Relaxed structures: R-3m RbTmO2(0001) on I41/amd LuPO4(100)

4 cells of RbTmO2(0001) on 1 of LuPO4(100), with [1-100] along [001]; the film is strained by +0.3% and −1.5% in the plane and +0.3% along its normal. The learned potential PET-MAD placed the film on the substrate, for up to three pairs of terminations. DFT then relaxed up to 6 Å on each side of the interface, with the rest of the substrate held and the rest of the film rigid, and the same atoms of each slab alone.

The interface (12 Lu, 72 O, 12 P, 12 Rb and 12 Tm atoms), relaxed in r2SCAN+rVV10:
120
Lattice="5.9127 0 0 0 6.7079 0 0 0 56" pbc="T T F"
O 5.445 0.002 7.507
O 4.899 3.353 7.508
P 4.429 0 8.619
O 3.42 1.177 8.614
O 1.014 2.176 8.611
P 0.005 3.354 8.618
O 1.014 4.531 8.609
O 3.42 5.53 8.61
Lu 1.398 0.001 8.761
Lu 3.037 3.356 8.762
O 5.034 3.354 9.911
O 5.315 6.707 9.91
O 2.457 3.355 10.896
O 1.975 6.706 10.897
P 2.94 0 12.094
Lu 5.889 0.003 12.075
O 3.899 1.197 12.093
O 0.534 2.158 12.093
P 1.494 3.355 12.095
Lu 4.46 3.357 12.074
O 0.534 4.551 12.095
O 3.899 5.511 12.094
O 1.994 0 13.301
O 2.441 3.354 13.301
O 5.397 0 14.263
O 4.95 3.354 14.263
Lu 1.478 0 15.459
P 4.434 0 15.459
O 3.472 1.196 15.459
O 0.963 2.158 15.459
P 0 3.354 15.459
Lu 2.956 3.354 15.459
O 0.963 4.55 15.459
O 3.472 5.512 15.459
O 5.397 0 16.654
O 4.95 3.354 16.654
O 1.994 0 17.617
O 2.441 3.354 17.617
Lu 0 0 18.813
P 2.956 0 18.813
O 3.919 1.196 18.813
O 0.516 2.158 18.813
P 1.478 3.354 18.813
Lu 4.434 3.354 18.813
O 0.516 4.55 18.813
O 3.919 5.512 18.813
O 1.994 0 20.008
O 2.441 3.354 20.008
O 5.397 0 20.971
O 4.95 3.354 20.971
P 4.44 -0.001 22.172
O 3.476 1.198 22.177
O 0.957 2.155 22.177
Lu 2.939 3.353 22.175
P 5.905 3.353 22.173
O 0.957 4.552 22.178
O 3.476 5.509 22.176
Lu 1.494 6.707 22.175
O 4.929 3.353 23.369
O 5.417 6.707 23.368
O 2.378 3.352 24.335
O 2.053 6.706 24.335
Lu 4.361 3.352 25.488
Lu 0.068 6.706 25.485
O 3.97 1.178 25.62
O 0.459 2.171 25.621
P 1.47 3.352 25.607
O 0.459 4.532 25.621
O 3.97 5.525 25.619
P 2.959 6.706 25.608
O 2.482 3.352 26.733
O 1.947 6.705 26.732
Rb 2.14 1.674 29.393
Rb 2.139 5.028 29.393
O 3.179 3.351 31.24
O 3.178 6.705 31.239
O 0.331 1.674 31.316
O 0.331 5.028 31.316
Tm 4.249 1.674 32.311
Tm 4.249 5.028 32.311
Tm 1.262 3.351 32.44
Tm 1.262 6.705 32.44
O 2.287 1.674 33.538
O 5.189 3.351 33.494
O 2.287 5.028 33.538
O 5.189 6.705 33.494
Rb 0.3 1.675 35.611
Rb 3.257 3.352 35.611
Rb 0.3 5.029 35.611
Rb 3.257 6.705 35.611
O 4.237 1.675 37.72
O 1.28 3.352 37.72
O 4.237 5.029 37.72
O 1.28 6.706 37.72
Tm 2.272 1.675 38.851
Tm 5.228 3.352 38.851
Tm 2.272 5.029 38.851
Tm 5.228 6.706 38.851
O 0.306 1.675 39.983
O 3.262 3.352 39.983
O 0.306 5.029 39.983
O 3.262 6.706 39.983
Rb 4.242 1.675 42.092
Rb 1.286 3.352 42.092
Rb 4.242 5.029 42.092
Rb 1.286 6.705 42.092
O 2.248 1.674 44.147
O 2.248 5.028 44.147
O 5.273 3.351 44.196
O 5.273 6.705 44.196
Tm 3.283 3.35 45.295
Tm 3.283 6.704 45.295
Tm 0.303 1.674 45.444
Tm 0.303 5.028 45.444
O 4.212 1.674 46.462
O 4.212 5.028 46.462
O 1.375 3.351 46.559
O 1.375 6.705 46.559
Rb 2.431 1.674 48.412
Rb 2.431 5.028 48.412

The strained slab of R-3m RbTmO2(0001) alone (24 O, 12 Rb and 12 Tm atoms), relaxed in r2SCAN+rVV10:
48
Lattice="5.9127 0 0 0 6.7079 0 0 0 33.6" pbc="T T F"
Rb 2.109 1.667 7.368
Rb 2.109 5.02 7.368
O 3.166 3.345 9.143
O 3.166 6.699 9.143
O 0.332 1.669 9.245
O 0.332 5.023 9.245
Tm 4.246 1.669 10.24
Tm 4.246 5.022 10.24
Tm 1.258 3.345 10.388
Tm 1.258 6.699 10.388
O 5.18 3.345 11.418
O 5.18 6.699 11.418
O 2.293 1.668 11.465
O 2.293 5.022 11.465
Rb 0.302 1.668 13.561
Rb 3.258 3.345 13.561
Rb 0.302 5.022 13.561
Rb 3.258 6.699 13.561
O 4.238 1.669 15.67
O 1.282 3.346 15.67
O 4.238 5.023 15.67
O 1.282 6.7 15.67
Tm 2.273 1.669 16.801
Tm 5.229 3.346 16.801
Tm 2.273 5.022 16.801
Tm 5.229 6.7 16.801
O 0.307 1.669 17.933
O 3.264 3.346 17.933
O 0.307 5.022 17.933
O 3.264 6.7 17.933
Rb 4.244 1.668 20.041
Rb 1.287 3.345 20.041
Rb 4.244 5.022 20.041
Rb 1.287 6.699 20.041
O 2.25 1.667 22.097
O 5.274 3.344 22.146
O 2.25 5.021 22.097
O 5.274 6.698 22.146
Tm 3.284 3.344 23.245
Tm 3.284 6.698 23.245
Tm 0.304 1.667 23.394
Tm 0.304 5.021 23.394
O 4.213 1.668 24.412
O 4.213 5.022 24.412
O 1.377 3.345 24.509
O 1.377 6.699 24.509
Rb 2.432 1.668 26.361
Rb 2.432 5.022 26.361
